Relaxed structures from a DFT study of an adlayer of RuCp on Al-terminated RuAl(100)

They can include metastable forms and reference structures, such as a clean host or a free molecule. Learned potentials proposed many of the starting structures, and made any amorphous part.

A slab (Al48C20H20Ru40), relaxed in rev-vdW-DF2 with the first 48 atoms held:
128
Lattice="10.7907 0 0 -4.1503 9.9606 0 0 0 27.5" pbc="T T F"
Al 0 0 6
Al 4.15 0.83 6
Al 8.3 1.66 6
Al 1.66 2.49 6
Al 5.81 3.32 6
Al -0.83 4.15 6
Al 3.32 4.98 6
Al 7.471 5.81 6
Al 0.83 6.64 6
Al 4.98 7.471 6
Al -1.66 8.3 6
Al 2.49 9.131 6
Ru 2.075 0.415 7.496
Ru 6.225 1.245 7.496
Ru -0.415 2.075 7.496
Ru 3.735 2.905 7.496
Ru 7.886 3.735 7.496
Ru 1.245 4.565 7.496
Ru 5.395 5.395 7.496
Ru -1.245 6.225 7.496
Ru 2.905 7.056 7.496
Ru 7.055 7.886 7.496
Ru 0.415 8.716 7.496
Ru 4.565 9.546 7.496
Al 0 0 8.993
Al 4.15 0.83 8.993
Al 8.3 1.66 8.993
Al 1.66 2.49 8.993
Al 5.81 3.32 8.993
Al -0.83 4.15 8.993
Al 3.32 4.98 8.993
Al 7.471 5.81 8.993
Al 0.83 6.64 8.993
Al 4.98 7.471 8.993
Al -1.66 8.3 8.993
Al 2.49 9.131 8.993
Ru 2.075 0.415 10.489
Ru 6.225 1.245 10.489
Ru -0.415 2.075 10.489
Ru 3.735 2.905 10.489
Ru 7.886 3.735 10.489
Ru 1.245 4.565 10.489
Ru 5.395 5.395 10.489
Ru -1.245 6.225 10.489
Ru 2.905 7.056 10.489
Ru 7.055 7.886 10.489
Ru 0.415 8.716 10.489
Ru 4.565 9.546 10.489
Al 4.151 0.859 11.986
Al 8.291 1.662 11.966
Al 1.676 2.506 12.003
Al 5.794 3.305 12.002
Al -0.821 4.149 11.966
Al 3.319 4.952 11.986
Al 7.474 5.84 11.986
Al 0.821 6.645 11.966
Al 4.995 7.486 12.004
Al -1.675 8.284 12.004
Al 2.499 9.126 11.966
Al 6.637 9.931 11.986
Ru -0.442 2.062 13.436
Ru 7.911 3.748 13.436
Ru 2.877 7.039 13.442
Ru 0.442 8.732 13.442
Ru 2.073 0.412 13.471
Ru 6.249 1.229 13.501
Ru 1.22 4.581 13.501
Ru 5.397 5.397 13.471
Ru -1.217 6.213 13.503
Ru 4.537 9.557 13.503
Ru 3.735 2.905 13.676
Ru 7.055 7.885 13.683
Al -0.021 0.06 14.849
Al 4.158 0.773 14.855
Al 8.267 1.723 14.944
Al 1.538 2.466 14.913
Al 5.932 3.343 14.913
Al -0.797 4.086 14.945
Al 3.311 5.038 14.854
Al 7.491 5.75 14.851
Al 0.79 6.711 14.948
Al 4.853 7.445 14.926
Al -1.534 8.325 14.927
Al 2.529 9.06 14.948
Ru -0.559 1.894 16.498
Ru 8.027 3.913 16.498
Ru 2.734 6.847 16.515
Ru 0.584 8.923 16.515
H 6.301 6.309 17.119
H -2.98 9.459 17.113
H 3.21 1.505 17.159
H 5.922 1.639 17.183
H 1.551 4.166 17.175
H 4.263 4.309 17.156
H -1.798 6.666 17.247
H 5.119 9.096 17.235
C 0.457 0.2 17.543
C 7.011 5.604 17.548
C 3.874 0.743 17.567
C 5.31 0.84 17.605
C 2.16 4.967 17.6
C 3.596 5.068 17.564
C -2.359 5.813 17.635
C 5.677 9.949 17.626
C 0.769 1.4 18.273
C 6.696 4.403 18.273
C 1.669 6.073 18.347
C 3.974 6.226 18.328
C -0.659 9.545 18.327
C 9.274 1.07 18.366
C -1.809 4.728 18.373
C 1.646 9.691 18.351
H 1.752 1.801 18.49
H 5.712 4.003 18.487
H 0.623 6.271 18.545
H 8.223 1.19 18.596
H -0.758 4.606 18.605
H 4.977 6.544 18.586
H -1.663 9.228 18.584
H 2.691 9.49 18.552
C -0.446 1.929 18.775
C 7.909 3.869 18.776
C 2.79 6.838 18.804
C 0.522 8.928 18.804
H -0.523 2.793 19.424
H 7.982 3.002 19.421
H 2.764 7.693 19.469
H 0.545 8.07 19.467

A slab (Al48C20H20Ru40), relaxed in rev-vdW-DF2 with the first 48 atoms held:
128
Lattice="10.7907 0 0 -4.1503 9.9606 0 0 0 27.5" pbc="T T F"
Al 0 0 6
Al 4.15 0.83 6
Al 8.3 1.66 6
Al 1.66 2.49 6
Al 5.81 3.32 6
Al -0.83 4.15 6
Al 3.32 4.98 6
Al 7.471 5.81 6
Al 0.83 6.64 6
Al 4.98 7.471 6
Al -1.66 8.3 6
Al 2.49 9.131 6
Ru 2.075 0.415 7.496
Ru 6.225 1.245 7.496
Ru -0.415 2.075 7.496
Ru 3.735 2.905 7.496
Ru 7.886 3.735 7.496
Ru 1.245 4.565 7.496
Ru 5.395 5.395 7.496
Ru -1.245 6.225 7.496
Ru 2.905 7.056 7.496
Ru 7.055 7.886 7.496
Ru 0.415 8.716 7.496
Ru 4.565 9.546 7.496
Al 0 0 8.993
Al 4.15 0.83 8.993
Al 8.3 1.66 8.993
Al 1.66 2.49 8.993
Al 5.81 3.32 8.993
Al -0.83 4.15 8.993
Al 3.32 4.98 8.993
Al 7.471 5.81 8.993
Al 0.83 6.64 8.993
Al 4.98 7.471 8.993
Al -1.66 8.3 8.993
Al 2.49 9.131 8.993
Ru 2.075 0.415 10.489
Ru 6.225 1.245 10.489
Ru -0.415 2.075 10.489
Ru 3.735 2.905 10.489
Ru 7.886 3.735 10.489
Ru 1.245 4.565 10.489
Ru 5.395 5.395 10.489
Ru -1.245 6.225 10.489
Ru 2.905 7.056 10.489
Ru 7.055 7.886 10.489
Ru 0.415 8.716 10.489
Ru 4.565 9.546 10.489
Al 4.153 0.86 11.986
Al 8.291 1.664 11.966
Al 1.675 2.506 12.004
Al 5.795 3.304 12.004
Al -0.821 4.147 11.966
Al 3.317 4.951 11.986
Al 7.472 5.839 11.986
Al 0.82 6.643 11.966
Al 4.996 7.486 12.003
Al -1.676 8.285 12.003
Al 2.5 9.128 11.966
Al 6.639 9.932 11.986
Ru -0.442 2.06 13.44
Ru 7.913 3.751 13.44
Ru 2.878 7.042 13.438
Ru 0.442 8.729 13.438
Ru 2.076 0.416 13.471
Ru 6.252 1.232 13.503
Ru 1.218 4.578 13.503
Ru 5.395 5.394 13.471
Ru -1.22 6.21 13.502
Ru 4.54 9.56 13.502
Ru 3.735 2.905 13.681
Ru 7.055 7.886 13.678
Al -0.011 0.058 14.853
Al 4.167 0.77 14.851
Al 8.262 1.729 14.947
Al 1.535 2.465 14.923
Al 5.936 3.345 14.923
Al -0.792 4.082 14.947
Al 3.304 5.04 14.851
Al 7.482 5.752 14.853
Al 0.795 6.706 14.945
Al 4.857 7.446 14.917
Al -1.536 8.325 14.917
Al 2.525 9.065 14.945
Ru -0.579 1.874 16.51
Ru 8.049 3.937 16.51
Ru 2.755 6.867 16.503
Ru 0.565 8.903 16.503
H 3.049 1.385 17.128
H 4.422 4.425 17.128
H 6.472 6.443 17.146
H -3.152 9.327 17.146
H 5.749 1.676 17.224
H 1.721 4.134 17.224
H -1.61 6.636 17.196
H 4.93 9.135 17.196
C 0.321 0.114 17.559
C 3.746 0.663 17.551
C 5.173 0.839 17.623
C 2.298 4.971 17.623
C 3.724 5.147 17.551
C 7.149 5.696 17.559
C -2.209 5.823 17.61
C 5.529 9.948 17.61
C 0.688 1.284 18.312
C 6.783 4.527 18.312
C 4.06 6.335 18.288
C -0.74 9.435 18.288
C 9.176 1.09 18.355
C -1.706 4.72 18.355
C 1.767 6.063 18.364
C 1.553 9.708 18.364
H 5.051 6.711 18.515
H -1.731 9.06 18.515
H 8.129 1.27 18.564
H 1.687 1.622 18.558
H 5.784 4.188 18.558
H -0.659 4.54 18.564
H 0.717 6.208 18.587
H 2.603 9.562 18.587
C -0.504 1.878 18.796
C 7.974 3.932 18.796
C 2.855 6.893 18.784
C 0.465 8.878 18.784
H 2.797 7.756 19.436
H 0.523 8.014 19.436
H -0.539 2.738 19.456
H 8.01 3.073 19.456

A slab (Al48C20H20Ru40), relaxed in rev-vdW-DF2 with the first 48 atoms held:
128
Lattice="10.7907 0 0 -4.1503 9.9606 0 0 0 27.5" pbc="T T F"
Al 0 0 6
Al 4.15 0.83 6
Al 8.3 1.66 6
Al 1.66 2.49 6
Al 5.81 3.32 6
Al -0.83 4.15 6
Al 3.32 4.98 6
Al 7.471 5.81 6
Al 0.83 6.64 6
Al 4.98 7.471 6
Al -1.66 8.3 6
Al 2.49 9.131 6
Ru 2.075 0.415 7.496
Ru 6.225 1.245 7.496
Ru -0.415 2.075 7.496
Ru 3.735 2.905 7.496
Ru 7.886 3.735 7.496
Ru 1.245 4.565 7.496
Ru 5.395 5.395 7.496
Ru -1.245 6.225 7.496
Ru 2.905 7.056 7.496
Ru 7.055 7.886 7.496
Ru 0.415 8.716 7.496
Ru 4.565 9.546 7.496
Al 0 0 8.993
Al 4.15 0.83 8.993
Al 8.3 1.66 8.993
Al 1.66 2.49 8.993
Al 5.81 3.32 8.993
Al -0.83 4.15 8.993
Al 3.32 4.98 8.993
Al 7.471 5.81 8.993
Al 0.83 6.64 8.993
Al 4.98 7.471 8.993
Al -1.66 8.3 8.993
Al 2.49 9.131 8.993
Ru 2.075 0.415 10.489
Ru 6.225 1.245 10.489
Ru -0.415 2.075 10.489
Ru 3.735 2.905 10.489
Ru 7.886 3.735 10.489
Ru 1.245 4.565 10.489
Ru 5.395 5.395 10.489
Ru -1.245 6.225 10.489
Ru 2.905 7.056 10.489
Ru 7.055 7.886 10.489
Ru 0.415 8.716 10.489
Ru 4.565 9.546 10.489
Al 4.167 0.824 11.979
Al 8.309 1.676 11.972
Al 1.658 2.521 12.002
Al 5.821 3.32 11.992
Al -0.816 4.145 11.964
Al 3.291 4.96 11.984
Al 7.456 5.828 11.987
Al 0.835 6.629 11.969
Al 4.994 7.486 11.979
Al -1.661 8.289 11.984
Al 2.484 9.121 11.97
Al 6.621 9.956 11.987
Ru 2.075 0.421 13.461
Ru 6.268 1.242 13.49
Ru -0.43 2.098 13.48
Ru 7.935 3.763 13.471
Ru 1.189 4.598 13.54
Ru 5.361 5.382 13.499
Ru -1.223 6.209 13.481
Ru 2.884 7.037 13.492
Ru 0.428 8.671 13.462
Ru 4.507 9.58 13.524
Ru 3.754 2.888 13.551
Ru 7.096 7.906 13.615
Al 4.961 7.477 14.734
Al -0.023 0.084 14.828
Al 4.16 0.815 14.808
Al 7.473 5.771 14.85
Al 1.611 2.451 14.948
Al 5.907 3.334 14.903
Al 3.274 4.944 14.867
Al -1.582 8.3 14.931
Al 2.442 9.088 14.919
Al 8.306 1.75 14.981
Al -0.778 4.127 15.111
Al 0.811 6.63 15.121
Ru 0.396 8.965 16.397
Ru 7.886 3.907 16.505
Ru 1.432 4.437 16.518
Ru -0.493 1.933 16.581
H 4.976 9.106 16.903
H 4.253 5.365 17.171
H 6.2 6.361 17.165
H -3.111 9.308 17.185
H 5.731 1.587 17.292
H 3.024 1.306 17.41
H 2.271 7.158 17.405
C 5.514 9.886 17.438
H -1.898 6.551 17.509
C 0.299 0.046 17.573
C 3.263 5.151 17.567
C 6.845 5.582 17.575
C 5.185 0.721 17.672
C 2.223 6.123 17.732
C 3.754 0.577 17.754
C 8.259 5.713 17.806
C 9.06 0.966 18.195
C 2.843 3.939 18.205
H 5.389 3.988 18.248
C 6.407 4.348 18.169
H 7.994 1.125 18.293
H 3.431 3.032 18.31
C 1.62 9.511 18.256
C 0.554 1.153 18.44
C -0.679 9.287 18.393
H 2.679 9.317 18.404
C 8.68 4.547 18.503
C 1.156 5.506 18.46
C 7.539 3.713 18.739
H 0.222 5.972 18.748
C 0.563 8.671 18.706
H -1.654 8.902 18.673
H 1.529 1.461 18.798
C -0.695 1.714 18.831
C 1.547 4.168 18.754
H -1.093 4.337 18.795
H 7.515 2.795 19.318
H 0.692 7.753 19.262
H 0.984 3.466 19.354
H -0.843 2.508 19.554

A slab (Al48C25H25Ru41), relaxed in rev-vdW-DF2 with the first 48 atoms held:
139
Lattice="10.7907 0 0 -4.1503 9.9606 0 0 0 27.5" pbc="T T F"
Al 0 0 6
Al 4.15 0.83 6
Al 8.3 1.66 6
Al 1.66 2.49 6
Al 5.81 3.32 6
Al -0.83 4.15 6
Al 3.32 4.98 6
Al 7.471 5.81 6
Al 0.83 6.64 6
Al 4.98 7.471 6
Al -1.66 8.3 6
Al 2.49 9.131 6
Ru 2.075 0.415 7.496
Ru 6.225 1.245 7.496
Ru -0.415 2.075 7.496
Ru 3.735 2.905 7.496
Ru 7.886 3.735 7.496
Ru 1.245 4.565 7.496
Ru 5.395 5.395 7.496
Ru -1.245 6.225 7.496
Ru 2.905 7.056 7.496
Ru 7.055 7.886 7.496
Ru 0.415 8.716 7.496
Ru 4.565 9.546 7.496
Al 0 0 8.993
Al 4.15 0.83 8.993
Al 8.3 1.66 8.993
Al 1.66 2.49 8.993
Al 5.81 3.32 8.993
Al -0.83 4.15 8.993
Al 3.32 4.98 8.993
Al 7.471 5.81 8.993
Al 0.83 6.64 8.993
Al 4.98 7.471 8.993
Al -1.66 8.3 8.993
Al 2.49 9.131 8.993
Ru 2.075 0.415 10.489
Ru 6.225 1.245 10.489
Ru -0.415 2.075 10.489
Ru 3.735 2.905 10.489
Ru 7.886 3.735 10.489
Ru 1.245 4.565 10.489
Ru 5.395 5.395 10.489
Ru -1.245 6.225 10.489
Ru 2.905 7.056 10.489
Ru 7.055 7.886 10.489
Ru 0.415 8.716 10.489
Ru 4.565 9.546 10.489
Al 4.163 0.842 11.988
Al 8.287 1.668 11.986
Al 1.664 2.508 11.989
Al 5.804 3.301 11.996
Al -0.836 4.163 11.987
Al 3.325 4.953 11.984
Al 7.478 5.818 11.986
Al 0.814 6.639 11.977
Al 4.999 7.473 11.981
Al -1.657 8.293 11.985
Al 2.49 9.138 11.975
Al 6.632 9.955 11.981
Ru -0.442 2.098 13.443
Ru 5.413 5.384 13.433
Ru 2.896 7.044 13.432
Ru 0.436 8.714 13.447
Ru 2.078 0.415 13.478
Ru 6.238 1.244 13.528
Ru 7.876 3.747 13.497
Ru 1.245 4.602 13.52
Ru -1.26 6.223 13.521
Ru 4.543 9.532 13.505
Ru 3.727 2.867 13.604
Ru 7.096 7.903 13.577
Al 10.743 0.083 14.836
Al 4.183 0.756 14.909
Al 1.565 2.511 14.865
Al 3.385 4.978 14.891
Al 4.971 7.421 14.864
Al -1.565 8.312 14.936
Al 8.302 1.644 14.953
Al 5.813 3.37 14.995
Al -0.836 4.158 14.956
Al 7.422 5.797 15.004
Al 0.807 6.684 14.962
Al 2.504 9.064 14.957
Ru -0.429 2.079 16.445
Ru 7.905 3.697 16.444
Ru 2.959 6.9 16.379
Ru 5.375 5.499 16.485
Ru 0.473 8.766 16.466
H 6.29 8.061 16.787
H -3.163 9.389 16.804
H 2.49 1.645 16.949
H 1.514 5.003 17.101
C 0.642 0.377 17.22
C 1.479 1.552 17.337
H 3.894 3.795 17.286
H 3.803 8.249 17.442
C 5.903 7.617 17.7
H 4.162 1.502 17.881
C 2.239 5.218 17.898
C 4.375 0.446 18.016
H 6.622 0.385 18.026
H -2.499 6.186 18.041
C 4.479 7.511 17.996
C 10.312 0.555 18.11
C 3.384 4.332 18.097
C 7.894 5.184 18.148
C 1.524 9.825 18.141
C 6.508 3.383 18.242
C 6.466 4.845 18.23
C 0.884 2.407 18.314
H 5.633 2.745 18.281
C -0.739 9.383 18.283
H 5.351 9.815 18.274
H -1.806 9.52 18.374
C 7.82 2.919 18.506
C 8.695 4.057 18.462
C 1.358 8.451 18.504
H -1.03 4.101 18.647
C -0.044 8.176 18.566
H 8.068 1.89 18.732
H 1.275 3.348 18.676
C -0.286 1.779 18.79
H -0.513 7.236 18.836
H 2.136 7.76 18.78
H 5.789 5.372 18.919
C 6.599 7.676 18.928
H -3.127 7.852 19.066
C 1.727 5.465 19.231
C 4.384 7.418 19.425
C 3.58 4.147 19.46
H 0.82 6.004 19.479
H 9.875 2.168 19.581
H 4.375 3.576 19.936
H 3.485 7.25 20.008
C 5.669 7.507 19.971
C 2.543 4.836 20.157
H 5.906 7.466 21.034
H 2.413 4.849 21.239

A slab (Al48C25H25Ru41), relaxed in rev-vdW-DF2 with the first 48 atoms held:
139
Lattice="10.7907 0 0 -4.1503 9.9606 0 0 0 27.5" pbc="T T F"
Al 0 0 6
Al 4.15 0.83 6
Al 8.3 1.66 6
Al 1.66 2.49 6
Al 5.81 3.32 6
Al -0.83 4.15 6
Al 3.32 4.98 6
Al 7.471 5.81 6
Al 0.83 6.64 6
Al 4.98 7.471 6
Al -1.66 8.3 6
Al 2.49 9.131 6
Ru 2.075 0.415 7.496
Ru 6.225 1.245 7.496
Ru -0.415 2.075 7.496
Ru 3.735 2.905 7.496
Ru 7.886 3.735 7.496
Ru 1.245 4.565 7.496
Ru 5.395 5.395 7.496
Ru -1.245 6.225 7.496
Ru 2.905 7.056 7.496
Ru 7.055 7.886 7.496
Ru 0.415 8.716 7.496
Ru 4.565 9.546 7.496
Al 0 0 8.993
Al 4.15 0.83 8.993
Al 8.3 1.66 8.993
Al 1.66 2.49 8.993
Al 5.81 3.32 8.993
Al -0.83 4.15 8.993
Al 3.32 4.98 8.993
Al 7.471 5.81 8.993
Al 0.83 6.64 8.993
Al 4.98 7.471 8.993
Al -1.66 8.3 8.993
Al 2.49 9.131 8.993
Ru 2.075 0.415 10.489
Ru 6.225 1.245 10.489
Ru -0.415 2.075 10.489
Ru 3.735 2.905 10.489
Ru 7.886 3.735 10.489
Ru 1.245 4.565 10.489
Ru 5.395 5.395 10.489
Ru -1.245 6.225 10.489
Ru 2.905 7.056 10.489
Ru 7.055 7.886 10.489
Ru 0.415 8.716 10.489
Ru 4.565 9.546 10.489
Al 4.165 0.825 11.98
Al 8.295 1.684 11.979
Al 1.681 2.519 11.991
Al 5.828 3.317 11.993
Al -0.838 4.168 11.973
Al 3.302 4.961 11.985
Al 7.452 5.827 11.996
Al 0.813 6.628 11.982
Al 5.003 7.466 11.976
Al -1.654 8.29 11.98
Al 2.48 9.128 11.969
Al 6.627 9.944 11.976
Ru -0.419 2.113 13.433
Ru 2.071 0.412 13.456
Ru 6.25 1.259 13.5
Ru 7.9 3.793 13.514
Ru 1.202 4.594 13.504
Ru 5.384 5.362 13.519
Ru -1.289 6.228 13.511
Ru 2.889 7.03 13.49
Ru 0.436 8.676 13.464
Ru 4.526 9.544 13.493
Ru 3.781 2.899 13.561
Ru 7.115 7.887 13.626
Al 4.973 7.452 14.721
Al -0.031 0.109 14.785
Al 4.136 0.821 14.813
Al 8.357 1.666 14.882
Al 1.627 2.465 14.895
Al 3.246 4.937 14.877
Al 2.471 9.097 14.895
Al 5.911 3.341 15.025
Al -0.816 4.172 15.027
Al -1.554 8.314 14.956
Al 7.42 5.765 15.124
Al 0.778 6.621 15.071
Ru 7.947 3.65 16.441
Ru 0.459 8.994 16.389
Ru -0.435 2.073 16.527
Ru 1.329 4.44 16.485
H 5.362 9.235 16.711
H 7.291 7.954 16.867
H -2.727 9.765 17.027
H 6.075 1.486 17.181
H 4.205 5.147 17.188
H 2.305 7.145 17.211
H 4.616 7.447 17.216
C 9.968 0.058 17.3
H 3.371 1.516 17.389
C 0.582 0.331 17.473
C 3.159 5.075 17.516
C 5.457 0.687 17.597
C 2.188 6.134 17.591
C 4.022 0.71 17.721
Ru 6.661 5.349 17.711
C 6.838 7.444 17.706
C 5.44 7.154 17.87
H 8.114 2.908 18.123
C 9.241 0.928 18.16
C 2.641 3.962 18.249
C 1.775 9.44 18.209
H 8.171 0.91 18.328
C 1.052 5.635 18.318
H 2.811 9.141 18.349
C 0.693 1.377 18.423
C -0.53 9.481 18.409
H 3.198 3.055 18.459
H 0.117 6.158 18.482
C 1.352 4.312 18.745
C 0.643 8.74 18.714
H -1.536 9.22 18.72
H 1.624 1.767 18.811
C 7.623 3.697 18.802
C -0.61 1.736 18.856
C 7.53 6.938 18.858
H -2.192 7.002 19.043
C 5.274 6.46 19.111
H 5.732 2.521 19.29
H 0.682 7.831 19.301
H 0.715 3.705 19.37
H -1.267 4.738 19.461
H 4.343 6.081 19.522
H -0.87 2.461 19.619
C 6.601 3.059 19.66
C 6.55 6.338 19.714
C 8.617 4.219 19.762
H 6.756 5.797 20.631
C 6.947 3.236 20.977
C 8.204 3.949 21.039
H 6.371 2.899 21.838
H 8.72 4.237 21.956

A slab (Al48C25H25Ru41), relaxed in rev-vdW-DF2 with the first 48 atoms held:
139
Lattice="10.7907 0 0 -4.1503 9.9606 0 0 0 27.5" pbc="T T F"
Al 0 0 6
Al 4.15 0.83 6
Al 8.3 1.66 6
Al 1.66 2.49 6
Al 5.81 3.32 6
Al -0.83 4.15 6
Al 3.32 4.98 6
Al 7.471 5.81 6
Al 0.83 6.64 6
Al 4.98 7.471 6
Al -1.66 8.3 6
Al 2.49 9.131 6
Ru 2.075 0.415 7.496
Ru 6.225 1.245 7.496
Ru -0.415 2.075 7.496
Ru 3.735 2.905 7.496
Ru 7.886 3.735 7.496
Ru 1.245 4.565 7.496
Ru 5.395 5.395 7.496
Ru -1.245 6.225 7.496
Ru 2.905 7.056 7.496
Ru 7.055 7.886 7.496
Ru 0.415 8.716 7.496
Ru 4.565 9.546 7.496
Al 0 0 8.993
Al 4.15 0.83 8.993
Al 8.3 1.66 8.993
Al 1.66 2.49 8.993
Al 5.81 3.32 8.993
Al -0.83 4.15 8.993
Al 3.32 4.98 8.993
Al 7.471 5.81 8.993
Al 0.83 6.64 8.993
Al 4.98 7.471 8.993
Al -1.66 8.3 8.993
Al 2.49 9.131 8.993
Ru 2.075 0.415 10.489
Ru 6.225 1.245 10.489
Ru -0.415 2.075 10.489
Ru 3.735 2.905 10.489
Ru 7.886 3.735 10.489
Ru 1.245 4.565 10.489
Ru 5.395 5.395 10.489
Ru -1.245 6.225 10.489
Ru 2.905 7.056 10.489
Ru 7.055 7.886 10.489
Ru 0.415 8.716 10.489
Ru 4.565 9.546 10.489
Al 10.776 0.001 11.968
Al 4.151 0.844 11.989
Al 8.277 1.667 11.968
Al 1.667 2.493 11.988
Al 5.782 3.313 11.991
Al -0.843 4.164 11.976
Al 3.325 4.954 12.001
Al 7.486 5.818 11.987
Al 0.834 6.635 11.974
Al 4.993 7.481 11.978
Al -1.636 8.288 11.966
Al 2.49 9.128 11.975
Ru -0.476 2.103 13.426
Ru 5.412 5.398 13.438
Ru 0.442 8.697 13.448
Ru 2.08 0.383 13.487
Ru 6.217 1.262 13.506
Ru 7.85 3.735 13.481
Ru 1.236 4.587 13.518
Ru -1.214 6.218 13.52
Ru 2.9 7.032 13.513
Ru 7.136 7.922 13.525
Ru 4.518 9.553 13.515
Ru 3.717 2.881 13.643
Al 10.741 0.104 14.791
Al 1.532 2.439 14.803
Al 5.027 7.452 14.771
Al 4.178 0.715 14.884
Al -0.93 4.133 14.93
Al 3.405 5.005 14.937
Al 7.491 5.819 14.927
Al 2.455 9.116 14.92
Al 8.25 1.664 14.969
Al 5.817 3.373 14.982
Al 0.848 6.672 14.989
Al -1.515 8.287 14.954
H 5.338 8.649 16.273
Ru -0.528 2.07 16.45
Ru 5.51 5.653 16.437
H 0.929 4.05 16.498
Ru 7.836 3.725 16.557
Ru 0.568 8.701 16.554
H -3.334 9.354 16.703
H 2.323 1.596 16.946
Ru 2.691 6.44 17.007
C 5.205 7.782 16.96
C 0.481 0.33 17.162
C 1.475 4.614 17.24
H 4.015 1.591 17.308
H 3.489 3.61 17.312
C 1.339 1.481 17.378
H 7.36 7.483 17.466
H 3.476 8.902 17.645
C 4.261 0.595 17.669
C 2.806 4.363 17.696
H 6.496 0.735 17.787
C 6.317 7.361 17.761
C 4.027 7.977 17.828
C 5.59 0.187 18.006
H -0.122 5.989 17.95
C 10.184 0.456 18.092
C 0.891 5.616 18.064
H 5.516 2.596 18.243
C 6.449 4.617 18.215
C -0.794 9.543 18.165
H -1.871 9.566 18.168
H 5.207 9.739 18.224
C 6.422 3.185 18.27
C 7.831 5.004 18.44
C 0.837 2.194 18.51
H 5.556 5.207 18.499
H 8.219 6.014 18.5
C 7.724 2.705 18.554
H 7.981 1.669 18.726
C 8.596 3.842 18.667
C 1.342 8.919 18.708
C 3.03 5.203 18.829
C -0.028 8.543 18.801
C -0.35 1.569 18.918
H -1.141 3.849 18.909
H 1.29 3.046 19
C 1.843 5.964 19.062
C 5.865 7.394 19.142
C 4.543 7.744 19.189
H 2.174 8.409 19.159
H -0.433 7.678 19.322
H 3.919 5.24 19.45
H 9.824 1.884 19.753
H 1.698 6.65 19.889
H 6.483 7.149 20.008
H 3.96 7.828 20.109

A slab (Al48C25H25Ru41), relaxed in rev-vdW-DF2 with the first 48 atoms held:
139
Lattice="10.7907 0 0 -4.1503 9.9606 0 0 0 27.5" pbc="T T F"
Al 0 0 6
Al 4.15 0.83 6
Al 8.3 1.66 6
Al 1.66 2.49 6
Al 5.81 3.32 6
Al -0.83 4.15 6
Al 3.32 4.98 6
Al 7.471 5.81 6
Al 0.83 6.64 6
Al 4.98 7.471 6
Al -1.66 8.3 6
Al 2.49 9.131 6
Ru 2.075 0.415 7.496
Ru 6.225 1.245 7.496
Ru -0.415 2.075 7.496
Ru 3.735 2.905 7.496
Ru 7.886 3.735 7.496
Ru 1.245 4.565 7.496
Ru 5.395 5.395 7.496
Ru -1.245 6.225 7.496
Ru 2.905 7.056 7.496
Ru 7.055 7.886 7.496
Ru 0.415 8.716 7.496
Ru 4.565 9.546 7.496
Al 0 0 8.993
Al 4.15 0.83 8.993
Al 8.3 1.66 8.993
Al 1.66 2.49 8.993
Al 5.81 3.32 8.993
Al -0.83 4.15 8.993
Al 3.32 4.98 8.993
Al 7.471 5.81 8.993
Al 0.83 6.64 8.993
Al 4.98 7.471 8.993
Al -1.66 8.3 8.993
Al 2.49 9.131 8.993
Ru 2.075 0.415 10.489
Ru 6.225 1.245 10.489
Ru -0.415 2.075 10.489
Ru 3.735 2.905 10.489
Ru 7.886 3.735 10.489
Ru 1.245 4.565 10.489
Ru 5.395 5.395 10.489
Ru -1.245 6.225 10.489
Ru 2.905 7.056 10.489
Ru 7.055 7.886 10.489
Ru 0.415 8.716 10.489
Ru 4.565 9.546 10.489
Al 10.767 0.009 11.981
Al 4.17 0.814 11.983
Al 8.305 1.661 11.989
Al 1.647 2.518 11.997
Al 5.82 3.317 11.988
Al -0.811 4.144 11.983
Al 3.291 4.962 11.982
Al 7.463 5.825 11.99
Al 0.828 6.621 11.972
Al 4.989 7.487 11.991
Al -1.652 8.286 11.98
Al 2.488 9.138 11.98
Ru 5.356 5.396 13.448
Ru 2.068 0.414 13.463
Ru 6.262 1.254 13.51
Ru -0.435 2.091 13.484
Ru 3.734 2.886 13.511
Ru 7.908 3.763 13.482
Ru -1.222 6.2 13.49
Ru 2.887 7.042 13.475
Ru 7.075 7.931 13.548
Ru 0.431 8.658 13.479
Ru 1.226 4.595 13.569
Ru 4.536 9.534 13.561
Al 4.153 0.824 14.81
Al -0.015 0.077 14.875
Al 1.625 2.437 14.938
Al 5.819 3.356 14.916
Al 3.333 4.965 14.941
Al 7.466 5.857 14.855
Al 4.996 7.422 14.902
Al -1.613 8.294 14.899
Al 2.478 9.101 14.907
Al 8.311 1.752 14.977
Al -0.823 4.109 15.089
Al 0.833 6.587 15.134
Ru 0.415 8.89 16.334
Ru 7.762 4.001 16.441
Ru 1.38 4.366 16.537
Ru 5.432 5.439 16.473
Ru -0.491 1.956 16.564
H 4.827 7.006 16.677
H 4.29 9.569 17.076
C 3.48 5.027 17.16
H 6.931 8.99 17.177
H 3.773 2.836 17.436
C 9.206 0.228 17.536
H 2.998 1.131 17.485
C 6.463 9.908 17.538
H 5.708 1.341 17.633
H -1.886 6.451 17.619
H 2.415 6.955 17.58
C 3.164 3.703 17.663
C 2.466 5.885 17.744
C 3.684 0.348 17.787
C 5.118 0.452 17.858
C 8.079 5.784 17.869
C 6.696 6.234 18.103
C -0.846 8.997 18.212
C 0.456 0.954 18.337
C 8.986 1.396 18.322
C 1.467 9.154 18.326
H 6.441 7.263 18.356
H -1.855 8.621 18.359
H 8.016 1.819 18.544
C 8.243 4.489 18.458
C 0.347 8.29 18.532
H 1.499 0.968 18.619
C 2.078 3.768 18.585
C 1.626 5.118 18.621
C 5.977 5.107 18.599
H 2.505 8.922 18.554
C 6.918 3.99 18.666
C -0.545 1.842 18.82
H -1.602 4.048 18.752
H 0.378 7.279 18.914
H 1.711 2.961 19.205
H 6.659 3.049 19.151
H 5.071 5.159 19.2
H 0.815 5.475 19.252
H -0.387 2.663 19.513
H -2.714 9.43 20.603
H 5.368 9.475 20.55
C -3.368 8.572 20.756
C 5.986 8.601 20.751
C -2.949 7.268 21.094
C 5.535 7.332 21.105
H -1.92 6.934 21.211
H 4.497 7.023 21.221
C 6.686 6.498 21.32
H 6.664 5.452 21.625
